Relaxed structures from a DFT study of an adlayer of TaCp on Al-terminated Al3Ta(110)

They can include metastable forms and reference structures, such as a clean host or a free molecule. Learned potentials proposed many of the starting structures, and made any amorphous part.

A slab (Al66C15H15Ta21), relaxed in rev-vdW-DF2 with the first 48 atoms held:
117
Lattice="10.8783 0 0 -2.7196 12.8247 0 0 0 27.5" pbc="T T F"
Al 1.36 2.138 6
Al 4.079 2.138 6
Al 6.799 2.138 6
Al 9.518 2.138 6
Al -1.36 6.412 6
Al 1.36 6.412 6
Al 4.079 6.412 6
Al 6.799 6.412 6
Al -1.36 10.687 6
Al 1.36 10.687 6
Al 4.079 10.687 6
Al 6.799 10.687 6
Al 0 0 7.36
Ta 2.72 0 7.36
Al 5.439 0 7.36
Ta 8.159 0 7.36
Ta 0 4.275 7.36
Al 2.72 4.275 7.36
Ta 5.439 4.275 7.36
Al 8.159 4.275 7.36
Al 0 8.55 7.36
Ta 2.72 8.55 7.36
Al 5.439 8.55 7.36
Ta 8.159 8.55 7.36
Al 1.36 2.138 8.72
Al 4.079 2.138 8.72
Al 6.799 2.138 8.72
Al 9.518 2.138 8.72
Al -1.36 6.412 8.72
Al 1.36 6.412 8.72
Al 4.079 6.412 8.72
Al 6.799 6.412 8.72
Al -1.36 10.687 8.72
Al 1.36 10.687 8.72
Al 4.079 10.687 8.72
Al 6.799 10.687 8.72
Ta 0 0 10.079
Al 2.72 0 10.079
Ta 5.439 0 10.079
Al 8.159 0 10.079
Al 0 4.275 10.079
Ta 2.72 4.275 10.079
Al 5.439 4.275 10.079
Ta 8.159 4.275 10.079
Ta 0 8.55 10.079
Al 2.72 8.55 10.079
Ta 5.439 8.55 10.079
Al 8.159 8.55 10.079
Al 9.517 2.125 11.424
Al 1.358 2.152 11.389
Al 4.081 2.151 11.42
Al -1.352 6.427 11.423
Al 1.361 6.413 11.435
Al -1.367 10.677 11.41
Al 1.358 10.687 11.425
Al 4.075 10.688 11.44
Al 6.794 10.687 11.414
Al 6.789 2.117 11.477
Al 4.088 6.392 11.469
Al 6.799 6.421 11.473
Ta 5.45 4.27 12.748
Al 8.165 4.269 12.734
Ta 2.735 8.54 12.667
Ta 2.691 0.015 12.78
Ta 0.004 4.297 12.791
Ta 8.15 8.556 12.786
Ta 5.407 12.796 12.795
Al 5.434 0.007 12.973
Al 10.834 0.01 12.996
Al 5.449 8.508 12.964
Al 2.721 4.318 13.053
Al 0.004 8.575 13.077
Al 1.307 2.13 13.999
Al -1.437 10.714 14.05
Al 4.042 2.075 14.095
Al 9.444 2.148 14.099
Al 9.407 6.396 14.108
Al 6.76 10.686 14.059
Al 1.258 10.828 14.146
Al 1.295 6.42 14.157
Al 4.026 10.647 14.152
Al 6.803 2.116 14.282
Al 6.786 6.39 14.3
Al 4.021 6.533 14.28
Ta 8.13 4.244 15.441
Ta 2.336 8.735 15.361
Ta 5.212 4.189 15.499
H 2.293 3.367 16.276
H 0.247 4.662 16.254
H 10.172 2.196 16.8
C 3.209 3.669 16.78
C -0.692 4.44 16.753
H 2.969 5.878 16.876
C 9.666 3.14 16.994
C 3.563 5.003 17.104
H 1.428 11.204 17.123
H 4.219 1.712 17.234
C 9.254 5.396 17.247
H -0.188 9.047 17.192
C 1.75 10.171 17.225
C 4.229 2.799 17.266
H 9.383 6.476 17.258
C 0.895 9.034 17.302
C 3.096 9.719 17.398
H 3.98 10.349 17.45
C 1.694 7.884 17.546
C 8.408 3.286 17.642
C 3.062 8.302 17.593
H 1.315 6.88 17.72
C 8.151 4.68 17.803
C 4.812 4.973 17.782
H 3.921 7.678 17.815
C 5.219 3.611 17.886
H 7.79 2.458 17.969
H 5.342 5.837 18.173
H 7.315 5.131 18.321
H 6.079 3.244 18.427

A slab (Al66C15H15Ta21), relaxed in rev-vdW-DF2 with the first 48 atoms held:
117
Lattice="10.8783 0 0 -2.7196 12.8247 0 0 0 27.5" pbc="T T F"
Al 1.36 2.138 6
Al 4.079 2.138 6
Al 6.799 2.138 6
Al 9.518 2.138 6
Al -1.36 6.412 6
Al 1.36 6.412 6
Al 4.079 6.412 6
Al 6.799 6.412 6
Al -1.36 10.687 6
Al 1.36 10.687 6
Al 4.079 10.687 6
Al 6.799 10.687 6
Al 0 0 7.36
Ta 2.72 0 7.36
Al 5.439 0 7.36
Ta 8.159 0 7.36
Ta 0 4.275 7.36
Al 2.72 4.275 7.36
Ta 5.439 4.275 7.36
Al 8.159 4.275 7.36
Al 0 8.55 7.36
Ta 2.72 8.55 7.36
Al 5.439 8.55 7.36
Ta 8.159 8.55 7.36
Al 1.36 2.138 8.72
Al 4.079 2.138 8.72
Al 6.799 2.138 8.72
Al 9.518 2.138 8.72
Al -1.36 6.412 8.72
Al 1.36 6.412 8.72
Al 4.079 6.412 8.72
Al 6.799 6.412 8.72
Al -1.36 10.687 8.72
Al 1.36 10.687 8.72
Al 4.079 10.687 8.72
Al 6.799 10.687 8.72
Ta 0 0 10.079
Al 2.72 0 10.079
Ta 5.439 0 10.079
Al 8.159 0 10.079
Al 0 4.275 10.079
Ta 2.72 4.275 10.079
Al 5.439 4.275 10.079
Ta 8.159 4.275 10.079
Ta 0 8.55 10.079
Al 2.72 8.55 10.079
Ta 5.439 8.55 10.079
Al 8.159 8.55 10.079
Al 1.362 2.144 11.4
Al 4.082 2.143 11.435
Al 9.528 2.134 11.414
Al 1.372 6.396 11.446
Al 4.085 6.407 11.42
Al -1.375 10.698 11.444
Al 1.364 10.701 11.429
Al 4.079 10.685 11.406
Al 6.796 10.679 11.413
Al 6.798 2.125 11.47
Al -1.358 6.416 11.486
Al 6.795 6.44 11.484
Ta 5.453 4.271 12.727
Al -0.005 8.546 12.711
Ta 2.715 0.02 12.781
Ta 0.008 4.259 12.788
Al 8.177 4.324 12.759
Ta 2.729 8.55 12.788
Ta 8.156 8.561 12.801
Ta 5.425 12.81 12.776
Al 5.435 -0.001 13.008
Al 2.71 4.303 13.048
Al 5.456 8.525 13.03
Al 8.148 12.808 13.018
Al 1.323 2.126 14.013
Al 4.084 10.683 14.033
Al 6.785 10.69 14.043
Al 4.04 2.072 14.131
Al 9.425 2.151 14.058
Al 4.069 6.464 14.095
Al -1.347 10.659 14.136
Al 1.342 10.68 14.11
Al 1.281 6.481 14.163
Al 6.78 2.118 14.254
Al 6.813 6.384 14.296
Al 9.463 6.472 14.36
Ta 0.049 8.659 15.341
Ta 8.063 4.188 15.456
Ta 5.163 4.265 15.462
H 2.168 4.13 16.102
H 0.139 4.318 16.331
H 9.922 1.852 16.627
C 3.086 4.237 16.676
C -0.811 4.091 16.801
H 3.313 6.465 16.832
C 9.463 2.803 16.895
C 3.714 5.471 17.016
H 1.29 11.01 17.026
C 0.773 10.06 17.133
H 3.606 2.114 17.195
C 3.863 3.17 17.214
C -0.65 9.878 17.227
H -1.397 10.667 17.218
H 2.456 8.599 17.328
C 9.187 5.035 17.398
C 1.386 8.793 17.36
C 8.204 2.955 17.544
H 9.369 6.093 17.512
C -0.891 8.493 17.506
C 0.372 7.831 17.595
C 4.902 5.165 17.735
H 9.006 8.053 17.665
H 7.52 2.144 17.775
H 0.54 6.779 17.808
C 4.991 3.748 17.86
C 8.04 4.332 17.864
H 5.591 5.902 18.136
H 5.749 3.196 18.403
H 7.237 4.771 18.439

A slab (Al66C20H20Ta22), relaxed in rev-vdW-DF2 with the first 48 atoms held:
128
Lattice="10.8783 0 0 -2.7196 12.8247 0 0 0 27.5" pbc="T T F"
Al 1.36 2.138 6
Al 4.079 2.138 6
Al 6.799 2.138 6
Al 9.518 2.138 6
Al -1.36 6.412 6
Al 1.36 6.412 6
Al 4.079 6.412 6
Al 6.799 6.412 6
Al -1.36 10.687 6
Al 1.36 10.687 6
Al 4.079 10.687 6
Al 6.799 10.687 6
Al 0 0 7.36
Ta 2.72 0 7.36
Al 5.439 0 7.36
Ta 8.159 0 7.36
Ta 0 4.275 7.36
Al 2.72 4.275 7.36
Ta 5.439 4.275 7.36
Al 8.159 4.275 7.36
Al 0 8.55 7.36
Ta 2.72 8.55 7.36
Al 5.439 8.55 7.36
Ta 8.159 8.55 7.36
Al 1.36 2.138 8.72
Al 4.079 2.138 8.72
Al 6.799 2.138 8.72
Al 9.518 2.138 8.72
Al -1.36 6.412 8.72
Al 1.36 6.412 8.72
Al 4.079 6.412 8.72
Al 6.799 6.412 8.72
Al -1.36 10.687 8.72
Al 1.36 10.687 8.72
Al 4.079 10.687 8.72
Al 6.799 10.687 8.72
Ta 0 0 10.079
Al 2.72 0 10.079
Ta 5.439 0 10.079
Al 8.159 0 10.079
Al 0 4.275 10.079
Ta 2.72 4.275 10.079
Al 5.439 4.275 10.079
Ta 8.159 4.275 10.079
Ta 0 8.55 10.079
Al 2.72 8.55 10.079
Ta 5.439 8.55 10.079
Al 8.159 8.55 10.079
Al 1.366 2.13 11.436
Al 9.53 2.123 11.433
Al -1.358 6.423 11.415
Al 1.362 6.405 11.386
Al 4.083 6.399 11.424
Al -1.358 10.696 11.425
Al 4.082 10.686 11.403
Al 6.799 10.696 11.393
Al 6.813 2.139 11.499
Al 4.078 2.167 11.494
Al 6.784 6.425 11.475
Al 1.352 10.678 11.465
Ta 2.739 0.001 12.744
Al 8.17 4.288 12.747
Al 5.458 0.044 12.766
Ta 0.015 4.273 12.787
Ta 5.456 4.275 12.77
Ta 2.694 8.525 12.764
Ta 8.14 8.565 12.764
Ta 5.445 12.797 12.776
Al 5.425 8.57 12.95
Al 10.871 0.007 13.043
Al 2.732 4.253 13.035
Al -0.022 8.555 12.98
Al 1.312 6.437 13.991
Al 6.761 10.673 14.007
Al 1.321 2.15 14.138
Al 9.403 2.179 14.124
Al 9.441 6.416 14.084
Al 4.057 6.524 14.099
Al -1.407 10.603 14.108
Al 3.98 10.687 14.052
Al 6.798 6.486 14.271
Al 1.338 10.634 14.251
Al 4.068 2.06 14.36
Al 6.737 2.157 14.406
Ta 8.107 4.374 15.461
Ta 5.215 4.527 15.523
Ta -0.279 12.709 15.495
Ta 2.637 12.68 15.471
H 8.346 0.09 16.235
H 2.214 5.083 16.19
H 7.632 12.49 16.183
H 0.17 3.953 16.325
H 4.642 10.409 16.562
C 3.137 4.914 16.741
H -0.687 6.487 16.654
C -2.317 12.533 16.745
C 4.706 12.65 16.745
C -0.76 4.247 16.801
C 4.154 11.341 16.848
C 9.641 5.584 16.915
H 3.142 2.69 16.97
H -1.79 10.361 17
H 3.916 6.991 17.098
C -1.527 11.407 17.133
C 1.034 0.89 17.228
H 0.645 1.902 17.174
C 3.624 3.644 17.153
C 4.041 5.916 17.201
C 6.537 0.736 17.373
H 6.696 1.806 17.448
C 9.156 3.377 17.393
H 9.247 2.302 17.521
C 2.915 11.445 17.542
C 8.378 5.543 17.569
H 7.778 6.414 17.814
H 2.274 10.606 17.795
C -0.386 11.906 17.822
C 2.23 0.499 17.885
C 4.837 3.853 17.858
C 8.082 4.184 17.873
C 5.098 5.255 17.882
C 2.709 12.815 17.874
H 5.415 3.077 18.349
H 0.388 11.301 18.281
H 2.897 1.175 18.407
H 5.92 5.745 18.39
H 4.624 0.386 18.479
H 7.245 3.829 18.458

A slab (Al66C20H20Ta22), relaxed in rev-vdW-DF2 with the first 48 atoms held:
128
Lattice="10.8783 0 0 -2.7196 12.8247 0 0 0 27.5" pbc="T T F"
Al 1.36 2.138 6
Al 4.079 2.138 6
Al 6.799 2.138 6
Al 9.518 2.138 6
Al -1.36 6.412 6
Al 1.36 6.412 6
Al 4.079 6.412 6
Al 6.799 6.412 6
Al -1.36 10.687 6
Al 1.36 10.687 6
Al 4.079 10.687 6
Al 6.799 10.687 6
Al 0 0 7.36
Ta 2.72 0 7.36
Al 5.439 0 7.36
Ta 8.159 0 7.36
Ta 0 4.275 7.36
Al 2.72 4.275 7.36
Ta 5.439 4.275 7.36
Al 8.159 4.275 7.36
Al 0 8.55 7.36
Ta 2.72 8.55 7.36
Al 5.439 8.55 7.36
Ta 8.159 8.55 7.36
Al 1.36 2.138 8.72
Al 4.079 2.138 8.72
Al 6.799 2.138 8.72
Al 9.518 2.138 8.72
Al -1.36 6.412 8.72
Al 1.36 6.412 8.72
Al 4.079 6.412 8.72
Al 6.799 6.412 8.72
Al -1.36 10.687 8.72
Al 1.36 10.687 8.72
Al 4.079 10.687 8.72
Al 6.799 10.687 8.72
Ta 0 0 10.079
Al 2.72 0 10.079
Ta 5.439 0 10.079
Al 8.159 0 10.079
Al 0 4.275 10.079
Ta 2.72 4.275 10.079
Al 5.439 4.275 10.079
Ta 8.159 4.275 10.079
Ta 0 8.55 10.079
Al 2.72 8.55 10.079
Ta 5.439 8.55 10.079
Al 8.159 8.55 10.079
Al 1.361 2.147 11.385
Al 9.518 2.123 11.418
Al 4.083 2.151 11.426
Al -1.349 6.425 11.43
Al 1.365 6.419 11.431
Al -1.364 10.676 11.393
Al 1.359 10.678 11.422
Al 6.801 10.691 11.408
Al 6.784 2.123 11.473
Al 4.077 6.385 11.491
Al 6.811 6.411 11.5
Al 4.075 10.698 11.465
Al 8.17 4.26 12.746
Ta 2.731 8.548 12.745
Ta 2.7 0.007 12.769
Ta 8.128 0.001 12.758
Ta 0.019 4.284 12.786
Ta 5.45 4.274 12.772
Al 5.46 8.508 12.767
Ta 8.167 8.569 12.77
Al 2.721 12.804 12.941
Al 2.731 4.287 13.036
Al -0.013 8.552 13.04
Al 8.113 12.82 13.007
Al 1.311 2.111 13.99
Al -1.405 10.71 14.002
Al 6.707 10.682 14.049
Al 4.059 2.02 14.105
Al 9.447 2.137 14.085
Al 1.323 6.402 14.119
Al 9.4 6.374 14.121
Al 1.311 10.776 14.114
Al 6.799 2.059 14.278
Al 4.06 10.742 14.262
Al 6.741 6.396 14.413
Al 4.078 6.485 14.352
Ta 5.224 4.015 15.525
Ta 8.117 4.177 15.459
Ta 2.443 8.666 15.491
Ta 5.355 8.694 15.474
H -0.531 8.775 16.121
H 2.231 3.427 16.212
H 8.349 8.584 16.237
H 0.186 4.561 16.309
H 7.248 11.036 16.602
H 10.167 2.046 16.674
C 0.385 8.764 16.707
C 3.153 3.625 16.755
C -0.746 4.288 16.794
C 7.418 8.797 16.75
C 9.633 2.961 16.925
H 3.125 5.855 16.927
C 6.807 10.077 16.875
H 0.824 10.951 16.988
C 3.621 4.912 17.133
H 0.698 6.578 17.132
C 1.125 9.915 17.117
H 3.966 1.57 17.159
C 4.072 2.649 17.238
C 1.049 7.602 17.195
C 9.186 5.181 17.376
H 6.78 6.772 17.421
C 6.571 7.835 17.361
H 9.294 6.256 17.491
C 8.372 3.03 17.579
C 5.573 9.905 17.564
H 7.76 2.172 17.836
C 4.84 4.74 17.84
C 2.27 9.453 17.824
H 4.897 10.709 17.834
C 5.119 3.344 17.901
C 8.098 4.399 17.866
C 2.217 8.033 17.878
C 5.429 8.521 17.872
H 5.41 5.537 18.304
H 3.014 10.082 18.301
H 5.947 2.88 18.424
H 7.265 4.775 18.444
H 2.895 7.377 18.413
H 4.641 8.079 18.465

A slab (Al66C20H20Ta22), relaxed in rev-vdW-DF2 with the first 48 atoms held:
128
Lattice="10.8783 0 0 -2.7196 12.8247 0 0 0 27.5" pbc="T T F"
Al 1.36 2.138 6
Al 4.079 2.138 6
Al 6.799 2.138 6
Al 9.518 2.138 6
Al -1.36 6.412 6
Al 1.36 6.412 6
Al 4.079 6.412 6
Al 6.799 6.412 6
Al -1.36 10.687 6
Al 1.36 10.687 6
Al 4.079 10.687 6
Al 6.799 10.687 6
Al 0 0 7.36
Ta 2.72 0 7.36
Al 5.439 0 7.36
Ta 8.159 0 7.36
Ta 0 4.275 7.36
Al 2.72 4.275 7.36
Ta 5.439 4.275 7.36
Al 8.159 4.275 7.36
Al 0 8.55 7.36
Ta 2.72 8.55 7.36
Al 5.439 8.55 7.36
Ta 8.159 8.55 7.36
Al 1.36 2.138 8.72
Al 4.079 2.138 8.72
Al 6.799 2.138 8.72
Al 9.518 2.138 8.72
Al -1.36 6.412 8.72
Al 1.36 6.412 8.72
Al 4.079 6.412 8.72
Al 6.799 6.412 8.72
Al -1.36 10.687 8.72
Al 1.36 10.687 8.72
Al 4.079 10.687 8.72
Al 6.799 10.687 8.72
Ta 0 0 10.079
Al 2.72 0 10.079
Ta 5.439 0 10.079
Al 8.159 0 10.079
Al 0 4.275 10.079
Ta 2.72 4.275 10.079
Al 5.439 4.275 10.079
Ta 8.159 4.275 10.079
Ta 0 8.55 10.079
Al 2.72 8.55 10.079
Ta 5.439 8.55 10.079
Al 8.159 8.55 10.079
Al 1.363 2.131 11.433
Al 9.527 2.123 11.432
Al -1.36 6.423 11.411
Al 1.361 6.406 11.389
Al 4.08 6.399 11.427
Al -1.36 10.697 11.422
Al 4.079 10.684 11.412
Al 6.795 10.696 11.393
Al 6.81 2.137 11.501
Al 4.077 2.166 11.491
Al 6.781 6.425 11.473
Al 1.35 10.678 11.467
Ta 2.732 0.003 12.743
Al 8.166 4.29 12.744
Al 5.451 0.037 12.771
Ta 0.01 4.274 12.786
Ta 5.453 4.274 12.765
Ta 2.689 8.524 12.764
Ta 8.133 8.566 12.761
Ta 5.438 12.799 12.78
Al 10.864 0.005 13.046
Al 2.73 4.255 13.033
Al -0.025 8.552 12.981
Al 5.417 8.561 12.952
Al 1.314 6.435 13.998
Al 6.743 10.667 14.005
Al 1.315 2.157 14.13
Al 9.395 2.182 14.121
Al 9.438 6.422 14.077
Al 4.053 6.516 14.111
Al -1.42 10.594 14.102
Al 3.968 10.685 14.069
Al 4.057 2.058 14.347
Al 6.795 6.486 14.271
Al 1.325 10.635 14.256
Al 6.733 2.152 14.402
Ta 8.124 4.381 15.455
Ta 5.23 4.508 15.521
Ta -0.329 12.7 15.484
Ta 2.604 12.693 15.481
H 10.296 0.254 16.138
H 0.215 4.051 16.247
H 2.236 4.883 16.218
H 5.594 12.355 16.284
H -0.719 6.562 16.621
C 0.315 0.011 16.703
H 8.469 10.589 16.707
C -0.708 4.317 16.752
C 3.168 4.773 16.769
C 4.639 12.41 16.792
C 9.647 5.636 16.881
H 4.022 10.253 16.936
H 3.321 2.552 17.032
C -1.911 11.524 16.954
H 3.814 6.9 17.096
C 3.791 11.305 17.094
C 6.721 0.774 17.236
H 7.119 1.781 17.155
C 3.741 3.541 17.191
C 4.012 5.837 17.206
C 1.194 0.951 17.321
H 1.044 2.025 17.391
C 9.257 3.411 17.361
H 9.398 2.341 17.484
C 8.403 5.545 17.565
C -0.708 11.652 17.698
C 2.624 11.815 17.733
C 5.476 0.407 17.819
H 7.781 6.393 17.833
C 2.245 0.21 17.931
C 4.953 3.839 17.867
C 8.164 4.175 17.868
C 5.122 5.253 17.873
H -0.114 10.819 18.06
H 1.82 11.216 18.137
H 4.788 1.093 18.294
H 5.597 3.11 18.343
H 5.921 5.8 18.361
H 7.354 3.788 18.471
H 3.026 0.625 18.556

A slab (Al66C25H25Ta23), relaxed in rev-vdW-DF2 with the first 48 atoms held:
139
Lattice="10.8783 0 0 -2.7196 12.8247 0 0 0 27.5" pbc="T T F"
Al 1.36 2.138 6
Al 4.079 2.138 6
Al 6.799 2.138 6
Al 9.518 2.138 6
Al -1.36 6.412 6
Al 1.36 6.412 6
Al 4.079 6.412 6
Al 6.799 6.412 6
Al -1.36 10.687 6
Al 1.36 10.687 6
Al 4.079 10.687 6
Al 6.799 10.687 6
Al 0 0 7.36
Ta 2.72 0 7.36
Al 5.439 0 7.36
Ta 8.159 0 7.36
Ta 0 4.275 7.36
Al 2.72 4.275 7.36
Ta 5.439 4.275 7.36
Al 8.159 4.275 7.36
Al 0 8.55 7.36
Ta 2.72 8.55 7.36
Al 5.439 8.55 7.36
Ta 8.159 8.55 7.36
Al 1.36 2.138 8.72
Al 4.079 2.138 8.72
Al 6.799 2.138 8.72
Al 9.518 2.138 8.72
Al -1.36 6.412 8.72
Al 1.36 6.412 8.72
Al 4.079 6.412 8.72
Al 6.799 6.412 8.72
Al -1.36 10.687 8.72
Al 1.36 10.687 8.72
Al 4.079 10.687 8.72
Al 6.799 10.687 8.72
Ta 0 0 10.079
Al 2.72 0 10.079
Ta 5.439 0 10.079
Al 8.159 0 10.079
Al 0 4.275 10.079
Ta 2.72 4.275 10.079
Al 5.439 4.275 10.079
Ta 8.159 4.275 10.079
Ta 0 8.55 10.079
Al 2.72 8.55 10.079
Ta 5.439 8.55 10.079
Al 8.159 8.55 10.079
Al 4.076 2.137 11.421
Al 6.791 2.132 11.401
Al 1.355 6.406 11.403
Al 4.075 6.403 11.424
Al 1.358 10.692 11.404
Al 4.078 10.699 11.423
Al 9.505 2.136 11.491
Al 1.361 2.161 11.475
Al -1.345 6.442 11.479
Al 6.801 6.425 11.479
Al -1.356 10.663 11.466
Al 6.803 10.683 11.477
Ta 2.712 0.007 12.736
Ta -0.004 4.28 12.748
Ta 5.431 4.258 12.769
Al 8.145 4.351 12.757
Ta 2.712 8.545 12.766
Al 5.463 8.542 12.762
Ta 8.178 8.543 12.791
Ta 5.44 12.816 12.764
Al 8.14 12.823 12.777
Al 2.728 4.294 13.013
Al -0.024 8.57 12.99
Al 2.746 12.811 13.052
Al 6.938 2.17 14.03
Al 1.34 6.488 14.049
Al 4.134 2.188 14.093
Al 4.138 6.473 14.107
Al 1.397 10.611 14.055
Al 4.177 10.637 14.094
Al 1.427 2.118 14.281
Al 9.606 2.127 14.317
Al 9.472 6.444 14.303
Al 6.824 6.485 14.32
Al 6.874 10.624 14.257
Al -1.331 10.682 14.253
Ta 8.188 4.229 15.467
Ta 0.158 4.47 15.503
Ta 5.281 8.548 15.455
Ta -2.465 12.803 15.46
Ta 0.412 12.772 15.465
H 3.107 4.977 16.116
H 6.032 0.758 16.254
H 5.407 2.968 16.344
H 2.843 10.973 16.301
H 5.514 12.712 16.355
H 5.625 5.591 16.496
C 5.181 0.291 16.743
C 2.19 4.883 16.698
C 2.2 11.723 16.743
C 6.246 3.489 16.793
C 6.486 12.713 16.842
C 6.359 4.892 16.875
H 1.416 6.997 16.906
H 2.599 9.078 16.898
H 7.025 10.553 16.863
H 2.165 2.688 17.095
C 1.29 5.932 17.078
C 7.284 11.567 17.119
H 9.642 2.06 17.153
C 1.697 3.659 17.221
C 3.62 8.844 17.186
C 9.944 1.028 17.262
H 3.596 6.605 17.256
C 4.15 7.529 17.305
C 7.384 2.908 17.405
C 4.163 0.933 17.503
C 7.583 5.199 17.541
C 4.648 9.772 17.514
C 1.013 11.491 17.492
H 7.552 1.848 17.56
H 4.557 10.852 17.557
C 5.511 7.653 17.708
H 0.566 10.52 17.695
C -2.382 11.988 17.718
C 0.301 0.586 17.799
H 4.121 1.986 17.767
C 0.226 5.334 17.807
H 7.973 6.189 17.759
C 5.808 9.025 17.839
C 0.489 3.938 17.904
C 8.208 3.967 17.881
H 6.148 6.853 18.041
C 0.563 12.747 17.972
H -1.601 11.325 18.069
H 1.047 1.238 18.233
H 6.741 9.408 18.235
H -0.609 5.867 18.253
H -0.086 3.209 18.461
H 9.077 3.855 18.511
H 2.472 0.072 18.671

A slab (Al66C25H25Ta23), relaxed in rev-vdW-DF2 with the first 48 atoms held:
139
Lattice="10.8783 0 0 -2.7196 12.8247 0 0 0 27.5" pbc="T T F"
Al 1.36 2.138 6
Al 4.079 2.138 6
Al 6.799 2.138 6
Al 9.518 2.138 6
Al -1.36 6.412 6
Al 1.36 6.412 6
Al 4.079 6.412 6
Al 6.799 6.412 6
Al -1.36 10.687 6
Al 1.36 10.687 6
Al 4.079 10.687 6
Al 6.799 10.687 6
Al 0 0 7.36
Ta 2.72 0 7.36
Al 5.439 0 7.36
Ta 8.159 0 7.36
Ta 0 4.275 7.36
Al 2.72 4.275 7.36
Ta 5.439 4.275 7.36
Al 8.159 4.275 7.36
Al 0 8.55 7.36
Ta 2.72 8.55 7.36
Al 5.439 8.55 7.36
Ta 8.159 8.55 7.36
Al 1.36 2.138 8.72
Al 4.079 2.138 8.72
Al 6.799 2.138 8.72
Al 9.518 2.138 8.72
Al -1.36 6.412 8.72
Al 1.36 6.412 8.72
Al 4.079 6.412 8.72
Al 6.799 6.412 8.72
Al -1.36 10.687 8.72
Al 1.36 10.687 8.72
Al 4.079 10.687 8.72
Al 6.799 10.687 8.72
Ta 0 0 10.079
Al 2.72 0 10.079
Ta 5.439 0 10.079
Al 8.159 0 10.079
Al 0 4.275 10.079
Ta 2.72 4.275 10.079
Al 5.439 4.275 10.079
Ta 8.159 4.275 10.079
Ta 0 8.55 10.079
Al 2.72 8.55 10.079
Ta 5.439 8.55 10.079
Al 8.159 8.55 10.079
Al 1.362 2.134 11.409
Al 9.52 2.127 11.43
Al -1.358 6.423 11.428
Al 1.361 6.419 11.387
Al -1.358 10.689 11.423
Al 6.805 10.697 11.408
Al 6.796 2.14 11.478
Al 4.076 2.161 11.466
Al 4.062 6.383 11.476
Al 6.795 6.399 11.476
Al 1.358 10.666 11.478
Al 4.09 10.694 11.49
Al 5.448 8.486 12.748
Ta 0.014 12.818 12.724
Al 5.46 0.007 12.79
Ta 8.16 0.013 12.76
Ta 0.008 4.288 12.765
Ta 5.42 4.28 12.79
Al 8.139 4.279 12.763
Ta 2.715 8.55 12.75
Ta 8.157 8.569 12.771
Al 2.741 4.248 13.003
Al -0.022 8.541 13.005
Al 10.857 0.02 13.058
Al 1.372 6.349 14.01
Al 6.656 10.674 14.046
Al 1.32 2.214 14.071
Al 9.445 2.186 14.111
Al 9.447 6.358 14.117
Al -1.437 10.64 14.102
Al 4.054 2.138 14.253
Al 6.729 2.205 14.265
Al 6.771 6.342 14.3
Al 4.123 6.381 14.282
Al 1.279 10.706 14.293
Al 3.983 10.705 14.32
Ta 2.318 0.033 15.449
Ta 5.38 8.597 15.442
Ta 5.184 0.026 15.493
Ta 8.319 4.257 15.455
Ta 2.55 8.352 15.495
H 10.227 0.07 16.098
H -0.449 8.275 16.089
H 8.339 8.995 16.174
H 7.764 1.417 16.403
H 0.789 5.894 16.417
H 5.038 11.589 16.583
C 0.276 0.127 16.67
C 0.46 8.096 16.662
C 7.404 8.88 16.713
C 6.969 0.825 16.834
H 0.683 2.338 16.766
H 7.237 6.688 16.824
C 1.143 6.85 16.782
H 0.178 4.267 16.944
C 0.991 1.325 16.982
C 4.262 12.242 16.954
C 6.815 7.645 17.069
C 6.533 9.918 17.142
H 6.736 10.982 17.111
C -0.873 4.253 17.218
C -1.729 11.855 17.238
H -2.018 10.813 17.253
C 5.753 1.307 17.409
H 9.587 2.057 17.377
C 9.23 3.078 17.393
C 9.179 5.386 17.446
H 9.495 6.424 17.444
C 1.184 9.069 17.399
H 5.412 2.338 17.451
H 0.9 10.112 17.485
C 2.297 7.058 17.586
C 3.075 11.845 17.62
C 2.153 0.964 17.709
C 7.916 3.485 17.734
C 5.582 7.903 17.727
C 7.878 4.897 17.768
C 5.409 9.316 17.771
C 5.056 0.189 17.929
H 3.006 6.287 17.874
H 2.795 10.831 17.863
C -0.575 12.373 17.869
C 2.317 8.423 17.973
H 2.88 1.671 18.095
H 7.128 2.841 18.08
H 7.031 5.465 18.131
H 4.919 7.158 18.154
H 4.624 9.868 18.267
H 0.128 11.771 18.433
H 4.195 0.24 18.572
H 3.032 8.865 18.657
